Relaxed point defects in La3Sc5O12 (Ia-3d)

Each is one defect in a periodic cell, named by the atoms that it adds and removes. Nearby atoms may have rearranged, and its site needn't be the most stable one. Unless it was free, the lattice is the bulk crystal's, which may come from another functional.

Au in place of one Sc atom (AuLa12O48Sc19, charge +4), loosely relaxed in r2SCAN:
80
Lattice="6.5796 6.5796 -6.5796 6.5796 6.5796 6.5796 6.5796 -6.5796 -6.5796" pbc="T T T"
O 12.876 0.722 -11.144
Sc 11.562 -0.024 -9.864
Sc 9.938 3.285 -9.849
Sc 16.498 3.366 -9.79
O 14.543 2.536 -9.489
O 10.223 1.264 -9.162
Sc 13.204 3.303 -8.192
O 9.208 3.652 -7.89
O 8.586 -0.373 -7.233
O 12.472 1.91 -6.993
O 7.258 -4.519 -6.943
O 13.765 4.614 -6.786
Sc 6.571 -6.559 -6.567
La 9.935 1.632 -6.604
Sc 9.896 -1.675 -6.525
Sc 6.686 0.111 -6.467
Sc 9.907 4.931 -6.535
La 16.452 4.918 -6.528
O 7.355 2.015 -6.181
O 11.226 -0.379 -5.856
O 8.583 6.266 -5.864
O 15.027 6.912 -5.792
O 15.738 2.903 -5.291
O 9.198 -3.022 -5.223
O 10.657 3.611 -5.239
La 13.207 3.055 -4.961
La 6.681 -3.389 -4.861
Sc 6.569 3.323 -4.923
O 6.948 -0.829 -4.659
O 13.538 0.67 -4.629
O 10.326 7.895 -4.183
O 9.542 1.217 -4.059
O 11.421 7.026 -4.144
O 16.824 5.281 -4.034
O 14.527 9.142 -3.668
O 5.252 2.577 -3.646
O 7.926 3.993 -3.647
Sc 8.241 -0.069 -3.351
La 4.926 -0.002 -3.357
La 11.544 -0.037 -3.268
Sc 9.855 3.124 -3.313
Sc 16.451 3.306 -3.326
La 8.251 6.51 -3.273
La 14.895 6.629 -3.285
O 14.388 4.08 -3.051
O 5.328 -2.6 -2.931
O 11.87 2.483 -2.939
O 2.914 1.326 -2.617
O 10.124 5.062 -2.578
O 9.51 -1.343 -2.532
Au 11.706 6.139 -2.426
O 6.95 0.688 -2.061
O 6.287 5.8 -2.002
O 13.071 7.428 -1.922
La 6.569 3.303 -1.666
Sc 13.146 3.328 -1.71
La 13.231 9.963 -1.632
O 3.964 3.674 -1.354
O 9.123 2.87 -1.296
O 10.643 9.497 -1.309
O 12.248 4.973 -0.85
O 4.61 -0.356 -0.748
O 11.152 0.332 -0.677
O 8.597 6.871 -0.743
Sc 6.582 0.062 -0.216
La 3.267 1.64 -0.176
Sc 6.592 6.523 -0.024
Sc 9.902 8.192 -0.018
Sc 9.835 1.61 0.051
La 9.75 4.883 0.107
O 5.856 1.964 0.257
O 7.3 4.555 0.382
O 12.446 11.219 0.363
O 11.221 6.931 0.758
O 10.671 2.936 1.29
Sc 6.565 3.206 1.641
O 9.543 5.238 2.572
O 5.293 3.997 2.954
Sc 8.235 6.542 3.289
O 6.947 5.875 4.631

Au in place of one Sc atom (AuLa12O48Sc19, charge +3, atomic moments summing to 0.9 μB), loosely relaxed in r2SCAN:
80
Lattice="6.5796 6.5796 -6.5796 6.5796 6.5796 6.5796 6.5796 -6.5796 -6.5796" pbc="T T T"
O 12.857 0.723 -11.155
Sc 11.553 -0.019 -9.872
Sc 9.928 3.294 -9.859
O 14.553 2.535 -9.503
O 10.226 1.28 -9.164
Sc 13.213 3.299 -8.202
O 9.2 3.658 -7.889
O 8.598 -0.385 -7.23
O 12.473 1.914 -7.007
O 7.256 -4.521 -6.949
O 13.754 4.624 -6.79
La 9.932 1.638 -6.603
Sc 9.909 -1.676 -6.524
Sc 6.698 0.115 -6.482
Sc 9.896 4.932 -6.531
La 16.451 4.922 -6.53
O 7.38 2.014 -6.178
O 11.224 -0.367 -5.859
O 8.593 6.286 -5.83
O 15.004 6.919 -5.796
O 15.738 2.912 -5.305
O 9.225 -3.043 -5.232
O 10.677 3.628 -5.247
La 13.188 3.057 -4.973
La 6.667 -3.38 -4.872
Sc 6.564 3.312 -4.935
O 6.957 -0.83 -4.657
O 13.531 0.671 -4.629
O 10.416 7.839 -4.169
O 9.551 1.229 -4.064
O 11.471 7.018 -4.119
O 16.821 5.284 -4.047
O 5.249 2.57 -3.655
O 7.911 3.978 -3.656
O 14.536 9.176 -3.685
La 4.922 -0.005 -3.38
Sc 8.237 -0.043 -3.36
La 11.537 -0.024 -3.271
Sc 9.856 3.152 -3.312
Sc 16.451 3.314 -3.34
La 8.233 6.491 -3.267
La 14.894 6.647 -3.272
Sc 9.897 -3.182 -3.218
O 14.388 4.086 -3.075
O 5.334 -2.601 -2.936
O 11.87 2.485 -2.943
O 2.901 1.339 -2.619
O 10.087 5.066 -2.56
O 9.488 -1.329 -2.527
Au 11.734 6.086 -2.386
O 6.93 0.7 -2.079
O 6.281 5.807 -2.012
O 13.101 7.425 -1.913
La 6.571 3.299 -1.673
Sc 13.153 3.319 -1.73
La 13.235 9.948 -1.646
O 3.964 3.679 -1.367
O 9.109 2.841 -1.298
O 10.631 9.499 -1.327
O 12.264 4.929 -0.806
O 4.596 -0.35 -0.747
O 11.147 0.336 -0.678
O 8.59 6.882 -0.735
Sc 6.575 0.072 -0.23
La 3.257 1.649 -0.198
Sc 13.146 0.02 0.009
Sc 6.59 6.527 -0.024
Sc 9.907 8.194 -0.024
Sc 9.832 1.617 0.057
La 9.75 4.878 0.075
O 5.838 1.967 0.272
O 12.454 11.213 0.348
O 7.291 4.561 0.361
O 11.229 6.936 0.738
O 10.684 2.951 1.279
Sc 6.568 3.23 1.634
O 9.545 5.248 2.565
O 5.285 3.993 2.95
Sc 8.234 6.548 3.278
O 6.947 5.887 4.622

Au in place of one Sc atom (AuLa24O96Sc39, charge -1, atomic moments summing to 0.9 μB), loosely relaxed in r2SCAN:
160
Lattice="0 0 -13.1591 0 13.1591 0 13.1591 0 0" pbc="T T T"
Sc 6.554 0.038 -13.153
La 9.866 4.931 -13.155
Sc 6.575 6.589 -13.151
Sc 9.859 8.228 -13.158
Sc 3.318 11.519 -13.153
La 9.867 11.517 -13.157
Sc 13.156 13.151 -13.152
La 3.285 8.234 -13.147
O 5.843 2.014 -12.856
O 7.286 4.605 -12.793
O 0.711 8.559 -12.819
O 12.415 11.179 -12.82
O 4.6 6.241 -12.451
O 1.956 12.765 -12.492
O 8.557 0.359 -12.449
O 11.173 6.932 -12.447
O 2.515 3.716 -11.871
O 10.595 2.942 -11.85
O 9.145 9.524 -11.849
O 4.018 10.21 -11.838
La 0.002 3.275 -11.512
Sc 6.549 3.283 -11.509
La 6.53 9.903 -11.493
Sc 13.132 9.863 -11.526
O 12.818 0.726 -11.191
O 0.338 5.88 -11.183
O 6.92 7.314 -11.177
O 6.221 12.502 -11.186
O 3.441 1.395 -10.839
O 9.519 5.273 -10.595
O 2.942 7.878 -10.606
O 10.246 11.839 -10.591
O 7.901 2.607 -10.237
O 5.247 4.062 -10.239
O 11.834 9.131 -10.228
O 1.291 10.557 -10.246
Sc 11.541 0.002 -9.868
Sc 3.257 3.346 -9.913
Sc 9.871 3.282 -9.874
Sc 1.635 6.596 -9.874
La 4.928 6.594 -9.868
Sc 8.219 6.582 -9.877
La 11.51 6.578 -9.871
Sc 9.869 9.871 -9.872
La 1.766 13.094 -9.861
La 8.198 13.138 -9.886
Au 5.032 0.719 -9.834
Sc 3.287 9.899 -9.835
O 1.317 2.614 -9.511
O 11.845 4.016 -9.521
O 5.266 9.148 -9.489
O 7.891 10.596 -9.524
O 10.229 1.309 -9.153
O 2.924 5.283 -9.141
O 9.509 7.89 -9.146
O 3.486 11.75 -9.015
O 6.939 5.861 -8.557
O 0.332 7.288 -8.556
O 12.829 12.43 -8.554
O 6.474 0.73 -8.444
La 6.606 3.291 -8.229
Sc 13.153 3.293 -8.226
La 0.002 9.864 -8.234
Sc 6.581 9.894 -8.215
O 4.027 2.92 -7.942
O 9.15 3.638 -7.894
O 2.523 9.431 -7.887
O 10.595 10.208 -7.891
O 1.979 0.379 -7.274
O 11.175 6.222 -7.293
O 4.601 6.918 -7.292
O 8.61 12.782 -7.224
O 12.437 1.978 -6.932
O 0.716 4.6 -6.927
O 7.296 8.556 -6.939
O 5.894 11.175 -6.88
La 3.319 11.515 -6.653
Sc 0.02 0.002 -6.586
Sc 3.324 1.637 -6.594
La 9.88 1.633 -6.581
La 3.286 4.931 -6.596
Sc 9.867 4.925 -6.575
Sc 6.58 6.577 -6.586
Sc 13.154 6.576 -6.58
Sc 3.291 8.212 -6.557
La 9.866 8.217 -6.583
Sc 9.919 11.496 -6.547
Sc 6.626 13.136 -6.518
O 7.343 1.98 -6.184
O 5.859 4.591 -6.242
O 12.438 8.551 -6.221
O 0.722 11.178 -6.235
O 4.638 0.36 -5.853
O 8.555 6.222 -5.861
O 1.975 6.912 -5.851
O 11.21 12.811 -5.833
O 2.589 2.945 -5.296
O 10.596 3.642 -5.262
O 4.026 9.51 -5.261
O 9.156 10.203 -5.256
Sc 6.591 3.299 -4.933
La 13.157 3.285 -4.939
Sc 0.009 9.868 -4.941
La 6.581 9.853 -4.921
O 0.354 0.733 -4.599
O 12.806 5.856 -4.601
O 6.235 7.293 -4.601
O 6.941 12.417 -4.553
O 9.527 1.311 -3.994
O 3.648 5.274 -4.029
O 10.217 7.883 -4.007
O 2.946 11.847 -3.99
O 5.273 2.578 -3.648
O 7.901 4.026 -3.642
O 1.317 9.148 -3.642
O 11.848 10.582 -3.649
La 4.931 0 -3.29
Sc 8.232 0.007 -3.263
La 11.52 0.001 -3.287
Sc 3.298 3.297 -3.316
Sc 9.873 3.291 -3.288
La 1.647 6.582 -3.291
Sc 4.934 6.582 -3.291
La 8.227 6.576 -3.284
Sc 11.515 6.577 -3.291
Sc 3.297 9.876 -3.291
Sc 9.872 9.861 -3.283
Sc 1.643 13.153 -3.298
O 1.316 4.014 -2.951
O 11.85 2.576 -2.936
O 7.897 9.144 -2.913
O 5.272 10.584 -2.924
O 2.929 1.326 -2.609
O 10.225 5.267 -2.563
O 3.642 7.89 -2.572
O 9.517 11.839 -2.557
O 6.931 0.743 -1.977
O 6.227 5.869 -1.975
O 12.807 7.303 -1.986
O 0.342 12.432 -1.99
Sc 0.002 3.301 -1.65
La 6.578 3.304 -1.645
La 0.001 9.874 -1.646
Sc 6.586 9.881 -1.625
O 9.148 2.943 -1.311
O 4.002 3.662 -1.344
O 10.591 9.51 -1.311
O 2.579 10.224 -1.305
O 4.594 12.83 -0.755
O 11.175 0.355 -0.726
O 1.969 6.24 -0.738
O 8.554 6.925 -0.716
O 0.715 1.974 -0.371
O 12.437 4.605 -0.354
O 5.86 8.569 -0.343
O 7.271 11.206 -0.32
La 3.248 1.654 -0.069
Sc 9.871 1.649 -0.001
Sc 3.289 4.955 -0.027
Sc 13.153 6.581 -0.003
